Relaxed structures: Fd-3m Si(111) on Pmn21 Cu2MgSiSe4(010)

4 cells of Si(111) on 1 of Cu2MgSiSe4(010), with [1-21] along [001]; the film is strained by +3.1% and −2.4% in the plane and −0.1% along its normal. The learned potential PET-MAD placed the film on the substrate, for up to three pairs of terminations. DFT then relaxed up to 6 Å on each side of the interface, with the rest of the substrate held and the rest of the film rigid, and the same atoms of each slab alone.

The strained slab of Fd-3m Si(111) alone (H4Si64), relaxed in r2SCAN+rVV10:
68
Lattice="6.4949 0 0 0 7.916 0 0 0 38.4" pbc="T T F"
Si 3.983 1.135 7.206
Si 0.735 3.114 7.207
Si 3.983 5.093 7.207
Si 0.736 7.072 7.208
Si 1.777 1.136 7.812
Si 5.025 3.114 7.812
Si 1.778 5.093 7.812
Si 5.025 7.072 7.812
Si 1.722 1.131 10.191
Si 4.97 3.109 10.191
Si 1.722 5.089 10.191
Si 4.97 7.068 10.191
Si 6.016 1.131 10.961
Si 2.769 3.109 10.961
Si 6.016 5.089 10.961
Si 2.769 7.068 10.961
Si 6.005 1.128 13.325
Si 2.758 3.107 13.325
Si 6.005 5.086 13.325
Si 2.758 7.065 13.325
Si 3.808 1.128 14.103
Si 0.561 3.107 14.103
Si 3.808 5.086 14.103
Si 0.561 7.065 14.103
Si 3.841 1.128 16.456
Si 0.593 3.107 16.456
Si 3.841 5.086 16.456
Si 0.593 7.065 16.456
Si 1.643 1.128 17.235
Si 4.891 3.107 17.235
Si 1.643 5.086 17.235
Si 4.891 7.065 17.235
Si 1.675 1.128 19.588
Si 4.923 3.107 19.588
Si 1.675 5.086 19.588
Si 4.923 7.065 19.588
Si 5.973 1.128 20.367
Si 2.726 3.107 20.367
Si 5.973 5.086 20.367
Si 2.726 7.065 20.367
Si 6.005 1.128 22.721
Si 2.758 3.107 22.721
Si 6.005 5.086 22.721
Si 2.758 7.065 22.721
Si 3.808 1.128 23.499
Si 0.561 3.107 23.499
Si 3.808 5.086 23.499
Si 0.561 7.065 23.499
Si 3.783 1.131 25.847
Si 0.535 3.11 25.847
Si 3.783 5.089 25.847
Si 0.535 7.068 25.847
Si 1.579 1.132 26.621
Si 4.827 3.111 26.621
Si 1.579 5.09 26.621
Si 4.827 7.069 26.621
Si 1.575 1.138 28.971
Si 4.822 3.117 28.971
Si 1.575 5.096 28.971
Si 4.822 7.075 28.971
Si 5.866 1.138 29.719
Si 2.618 3.117 29.719
Si 5.866 5.096 29.719
Si 2.618 7.075 29.719
H 5.847 1.139 31.213
H 2.599 3.118 31.213
H 5.847 5.097 31.213
H 2.599 7.076 31.213
